Relaxed surfaces of TiAl12 (P63/m)

Miller indices refer to the conventional cell with roughly a = 10.2 Å, c = 4.7 Å. A slab's termination, or an adsorbate's site, needn't be the most stable one. Unless it was free, the lattice is the bulk crystal's, which may come from another functional.

A (0001) slab (96 Al and 8 Ti atoms), relaxed in RPBE:
104
Lattice="10.3246 0 0 0.0405 17.7665 0 0 0 21.8484" pbc="T T F"
Al 1.932 3.85 7.248
Al 7.572 5.298 7.247
Al 0.856 8.614 7.243
Al 7.115 12.733 7.248
Al 2.43 14.181 7.247
Al 6.038 17.497 7.243
Al 3.964 1.895 7.345
Al 6.7 2.46 7.341
Al 9.467 3.229 7.308
Al 4.843 4.535 7.345
Al 2.782 6.518 7.306
Al 8.439 8.013 7.306
Al 9.146 10.778 7.345
Al 1.558 11.343 7.341
Al 4.325 12.112 7.308
Al 10.025 13.418 7.345
Al 7.964 15.401 7.306
Al 3.297 16.896 7.306
Al 8.757 0.481 7.44
Al 1.204 1.099 7.447
Ti 10.335 5.919 7.436
Al 5.533 7.299 7.441
Al 3.615 9.365 7.44
Al 6.387 9.982 7.447
Ti 5.193 14.802 7.436
Al 0.391 16.182 7.441
Al 4.311 0.335 9.742
Al 7.067 0.854 9.745
Al 2.384 2.371 9.749
Al 7.884 3.537 9.743
Al 0.371 4.296 9.674
Al 3.316 5.006 9.744
Al 6.057 5.658 9.748
Al 8.744 6.421 9.673
Al 1.25 7.038 9.673
Al 9.494 9.218 9.742
Al 1.925 9.737 9.745
Al 7.567 11.255 9.749
Al 2.742 12.42 9.743
Al 5.554 13.179 9.674
Al 8.498 13.89 9.744
Al 0.914 14.542 9.748
Al 3.602 15.305 9.673
Al 6.432 15.921 9.673
Al 9.92 1.596 9.772
Al 3.984 7.731 9.775
Al 6.788 8.432 9.774
Al 4.778 10.479 9.772
Al 9.166 16.614 9.775
Al 1.646 17.315 9.774
Ti 5.173 2.962 9.855
Ti 0.031 11.845 9.855
Ti 10.334 5.921 11.993
Ti 5.192 14.804 11.993
Al 8.719 0.451 12.074
Al 1.199 1.152 12.074
Al 9.451 3.225 12.1
Al 1.867 3.877 12.105
Al 7.623 5.346 12.106
Al 2.798 6.512 12.099
Al 5.587 7.288 12.076
Al 8.44 8.029 12.103
Al 0.871 8.549 12.107
Al 3.577 9.335 12.074
Al 6.381 10.035 12.074
Al 4.309 12.108 12.1
Al 7.049 12.76 12.105
Al 2.481 14.229 12.106
Al 7.981 15.395 12.099
Al 0.445 16.171 12.076
Al 3.298 16.913 12.103
Al 6.054 17.432 12.107
Al 3.933 1.846 12.175
Al 6.763 2.462 12.175
Al 4.812 4.587 12.174
Al 9.115 10.729 12.175
Al 1.621 11.345 12.175
Al 9.994 13.47 12.174
Al 9.974 1.585 14.408
Ti 5.172 2.964 14.413
Al 3.978 7.785 14.402
Al 6.75 8.402 14.408
Al 4.832 10.468 14.408
Ti 0.03 11.847 14.413
Al 9.161 16.668 14.402
Al 1.608 17.285 14.408
Al 7.068 0.871 14.543
Al 2.401 2.365 14.542
Al 0.34 4.348 14.504
Al 6.04 5.655 14.541
Al 8.807 6.423 14.508
Al 1.219 6.988 14.503
Al 1.926 9.754 14.543
Al 7.583 11.248 14.542
Al 5.522 13.232 14.504
Al 0.898 14.538 14.541
Al 3.665 15.307 14.508
Al 6.402 15.872 14.503
Al 4.327 0.269 14.605
Al 7.935 3.586 14.602
Al 3.25 5.033 14.601
Al 9.509 9.152 14.605
Al 2.793 12.469 14.602
Al 8.433 13.916 14.601

A (0001) slab with N added as an adsorbate (96 Al, 1 N and 8 Ti atoms), relaxed in RPBE with the first 52 atoms held:
105
Lattice="10.3246 0 0 0.0405 17.7665 0 0 0 21.8484" pbc="T T F"
Al 1.932 3.85 5.998
Al 7.572 5.298 5.997
Al 0.856 8.614 5.993
Al 7.115 12.733 5.998
Al 2.43 14.181 5.997
Al 6.038 17.497 5.993
Al 3.964 1.895 6.095
Al 6.7 2.46 6.091
Al 9.467 3.229 6.058
Al 4.843 4.535 6.095
Al 2.782 6.518 6.056
Al 8.439 8.013 6.056
Al 9.146 10.778 6.095
Al 1.558 11.343 6.091
Al 4.325 12.112 6.058
Al 10.025 13.418 6.095
Al 7.964 15.401 6.056
Al 3.297 16.896 6.056
Al 8.757 0.481 6.19
Al 1.204 1.099 6.197
Ti 10.335 5.919 6.186
Al 5.533 7.299 6.191
Al 3.615 9.365 6.19
Al 6.387 9.982 6.197
Ti 5.193 14.802 6.186
Al 0.391 16.182 6.191
Al 0.371 4.296 8.424
Al 8.744 6.421 8.423
Al 1.25 7.038 8.423
Al 5.554 13.179 8.424
Al 3.602 15.305 8.423
Al 6.432 15.921 8.423
Al 4.311 0.335 8.492
Al 7.067 0.854 8.495
Al 9.92 1.596 8.522
Al 2.384 2.371 8.499
Al 7.884 3.537 8.493
Al 3.316 5.006 8.494
Al 6.057 5.658 8.498
Al 3.984 7.731 8.525
Al 6.788 8.432 8.524
Al 9.494 9.218 8.492
Al 1.925 9.737 8.495
Al 4.778 10.479 8.522
Al 7.567 11.255 8.499
Al 2.742 12.42 8.493
Al 8.498 13.89 8.494
Al 0.914 14.542 8.498
Al 9.166 16.614 8.525
Al 1.646 17.315 8.524
Ti 5.173 2.962 8.605
Ti 0.031 11.845 8.605
Ti 0.052 5.897 10.747
Al 8.731 0.435 10.824
Al 1.226 1.145 10.828
Al 9.472 3.197 10.832
Al 2.823 6.51 10.805
Al 0.885 8.544 10.849
Al 3.568 9.329 10.846
Ti 5.187 14.806 10.751
Al 7.971 15.391 10.842
Al 0.45 16.169 10.827
Al 3.943 1.831 10.939
Al 6.789 2.452 10.92
Al 1.924 3.874 10.877
Al 7.654 5.337 10.874
Al 5.582 7.26 10.868
Al 8.457 8.013 10.88
Al 6.376 10.008 10.858
Al 9.11 10.71 10.935
Al 1.608 11.367 10.907
Al 4.31 12.098 10.857
Al 7.049 12.745 10.86
Al 9.975 13.483 10.916
Al 2.478 14.223 10.871
Al 3.3 16.907 10.859
Al 6.062 17.43 10.862
Al 4.818 4.563 10.957
Ti 10.325 11.898 13.143
Al 10.008 1.506 13.166
Ti 5.242 2.891 13.173
Al 0.294 4.232 13.189
Al 1.177 7.055 13.184
Al 6.783 8.372 13.2
Al 1.889 9.858 13.217
Al 4.835 10.497 13.202
Al 9.171 16.633 13.167
Al 1.638 17.273 13.19
Al 7.102 0.802 13.31
Al 2.438 2.352 13.332
Al 6.205 5.56 13.298
Al 8.867 6.395 13.28
Al 4.064 7.85 13.253
Al 7.58 11.231 13.321
Al 5.516 13.224 13.271
Al 0.879 14.559 13.3
Al 3.67 15.301 13.276
Al 6.401 15.845 13.27
Al 4.345 0.237 13.379
Al 7.98 3.476 13.395
Al 9.551 9.154 13.38
Al 2.776 12.515 13.361
Al 8.4 13.908 13.361
Al 3.471 4.877 13.577
N 2.854 6.583 13.851

A (0001) slab with N added as an adsorbate (96 Al, 1 N and 8 Ti atoms), relaxed in RPBE with the first 52 atoms held:
105
Lattice="10.3246 0 0 0.0405 17.7665 0 0 0 21.8484" pbc="T T F"
Al 1.932 3.85 5.998
Al 7.572 5.298 5.997
Al 0.856 8.614 5.993
Al 7.115 12.733 5.998
Al 2.43 14.181 5.997
Al 6.038 17.497 5.993
Al 3.964 1.895 6.095
Al 6.7 2.46 6.091
Al 9.467 3.229 6.058
Al 4.843 4.535 6.095
Al 2.782 6.518 6.056
Al 8.439 8.013 6.056
Al 9.146 10.778 6.095
Al 1.558 11.343 6.091
Al 4.325 12.112 6.058
Al 10.025 13.418 6.095
Al 7.964 15.401 6.056
Al 3.297 16.896 6.056
Al 8.757 0.481 6.19
Al 1.204 1.099 6.197
Ti 10.335 5.919 6.186
Al 5.533 7.299 6.191
Al 3.615 9.365 6.19
Al 6.387 9.982 6.197
Ti 5.193 14.802 6.186
Al 0.391 16.182 6.191
Al 0.371 4.296 8.424
Al 8.744 6.421 8.423
Al 1.25 7.038 8.423
Al 5.554 13.179 8.424
Al 3.602 15.305 8.423
Al 6.432 15.921 8.423
Al 4.311 0.335 8.492
Al 7.067 0.854 8.495
Al 9.92 1.596 8.522
Al 2.384 2.371 8.499
Al 7.884 3.537 8.493
Al 3.316 5.006 8.494
Al 6.057 5.658 8.498
Al 3.984 7.731 8.525
Al 6.788 8.432 8.524
Al 9.494 9.218 8.492
Al 1.925 9.737 8.495
Al 4.778 10.479 8.522
Al 7.567 11.255 8.499
Al 2.742 12.42 8.493
Al 8.498 13.89 8.494
Al 0.914 14.542 8.498
Al 9.166 16.614 8.525
Al 1.646 17.315 8.524
Ti 5.173 2.962 8.605
Ti 0.031 11.845 8.605
Ti 0.016 5.932 10.74
Ti 5.234 14.786 10.728
Al 8.74 0.461 10.821
Al 1.193 1.13 10.83
Al 2.802 6.52 10.847
Al 5.584 7.272 10.828
Al 3.581 9.34 10.839
Al 6.382 10.014 10.83
Al 7.068 12.732 10.85
Al 3.94 1.84 10.943
Al 6.764 2.463 10.932
Al 9.462 3.236 10.851
Al 1.873 3.869 10.861
Al 4.803 4.576 10.929
Al 7.625 5.332 10.858
Al 8.432 8.016 10.852
Al 0.871 8.557 10.855
Al 9.106 10.705 10.92
Al 1.622 11.327 10.931
Al 4.311 12.097 10.857
Al 10.005 13.444 10.921
Al 2.496 14.238 10.875
Al 8 15.388 10.857
Al 3.307 16.894 10.865
Al 6.059 17.425 10.864
Al 0.453 16.158 11.092
Al 9.971 1.704 13.16
Ti 5.178 2.98 13.178
Al 0.358 4.373 13.238
Al 3.971 7.771 13.182
Al 6.744 8.362 13.185
Al 4.827 10.433 13.195
Ti 10.32 11.777 13.163
Al 3.718 15.229 13.239
Al 6.379 15.826 13.227
N 0.4 16.162 13.196
Al 8.935 16.745 13.179
Al 1.757 17.47 13.227
Al 7.062 0.939 13.32
Al 2.414 2.389 13.33
Al 6.016 5.663 13.301
Al 8.815 6.412 13.262
Al 1.221 6.985 13.264
Al 1.929 9.724 13.32
Al 7.554 11.139 13.313
Al 5.52 13.163 13.261
Al 8.343 13.778 13.326
Al 4.385 0.257 13.353
Al 7.922 3.656 13.353
Al 3.251 5.04 13.36
Al 9.515 9.096 13.379
Al 2.785 12.413 13.372
Al 0.903 14.346 13.362

A (0001) slab with N added as an adsorbate (96 Al, 1 N and 8 Ti atoms), relaxed in RPBE with the first 52 atoms held:
105
Lattice="10.3246 0 0 0.0405 17.7665 0 0 0 21.8484" pbc="T T F"
Al 1.932 3.85 5.998
Al 7.572 5.298 5.997
Al 0.856 8.614 5.993
Al 7.115 12.733 5.998
Al 2.43 14.181 5.997
Al 6.038 17.497 5.993
Al 3.964 1.895 6.095
Al 6.7 2.46 6.091
Al 9.467 3.229 6.058
Al 4.843 4.535 6.095
Al 2.782 6.518 6.056
Al 8.439 8.013 6.056
Al 9.146 10.778 6.095
Al 1.558 11.343 6.091
Al 4.325 12.112 6.058
Al 10.025 13.418 6.095
Al 7.964 15.401 6.056
Al 3.297 16.896 6.056
Al 8.757 0.481 6.19
Al 1.204 1.099 6.197
Ti 10.335 5.919 6.186
Al 5.533 7.299 6.191
Al 3.615 9.365 6.19
Al 6.387 9.982 6.197
Ti 5.193 14.802 6.186
Al 0.391 16.182 6.191
Al 0.371 4.296 8.424
Al 8.744 6.421 8.423
Al 1.25 7.038 8.423
Al 5.554 13.179 8.424
Al 3.602 15.305 8.423
Al 6.432 15.921 8.423
Al 4.311 0.335 8.492
Al 7.067 0.854 8.495
Al 9.92 1.596 8.522
Al 2.384 2.371 8.499
Al 7.884 3.537 8.493
Al 3.316 5.006 8.494
Al 6.057 5.658 8.498
Al 3.984 7.731 8.525
Al 6.788 8.432 8.524
Al 9.494 9.218 8.492
Al 1.925 9.737 8.495
Al 4.778 10.479 8.522
Al 7.567 11.255 8.499
Al 2.742 12.42 8.493
Al 8.498 13.89 8.494
Al 0.914 14.542 8.498
Al 9.166 16.614 8.525
Al 1.646 17.315 8.524
Ti 5.173 2.962 8.605
Ti 0.031 11.845 8.605
Ti 0.018 5.928 10.731
Ti 5.184 14.758 10.725
Al 8.715 0.446 10.83
Al 1.21 1.136 10.835
Al 9.456 3.216 10.849
Al 1.885 3.875 10.847
Al 5.577 7.271 10.835
Al 3.574 9.331 10.832
Al 6.384 10.01 10.838
Al 7.966 15.384 10.842
Al 0.45 16.158 10.821
Al 4.809 4.548 10.943
Al 7.611 5.334 10.862
Al 2.806 6.514 10.857
Al 8.435 8.018 10.857
Al 0.877 8.547 10.854
Al 9.117 10.718 10.934
Al 1.612 11.336 10.934
Al 4.311 12.075 10.864
Al 7.054 12.738 10.866
Al 9.979 13.448 10.935
Al 2.475 14.212 10.851
Al 3.311 16.9 10.865
Al 6.043 17.429 10.916
Al 3.997 1.829 10.978
Al 6.718 2.445 10.987
Al 9.855 1.59 13.188
Al 2.303 2.352 13.23
Al 0.342 4.359 13.236
Al 3.963 7.788 13.184
Al 6.741 8.394 13.186
Al 4.829 10.461 13.188
Ti 10.349 11.832 13.176
Al 6.405 15.819 13.222
Al 9.17 16.636 13.157
Al 1.588 17.332 13.18
Al 7.956 3.654 13.285
Al 6.019 5.667 13.311
Al 8.808 6.428 13.265
Al 1.206 6.998 13.261
Al 1.925 9.753 13.315
Al 7.575 11.231 13.316
Al 5.516 13.205 13.252
Al 0.895 14.545 13.276
Al 3.67 15.276 13.263
Al 7.118 0.856 13.437
Ti 5.159 2.9 13.395
Al 3.207 5.033 13.363
Al 9.512 9.146 13.361
Al 2.785 12.463 13.367
Al 8.433 13.89 13.353
Al 4.264 0.197 13.498
N 5.513 1.33 14.333
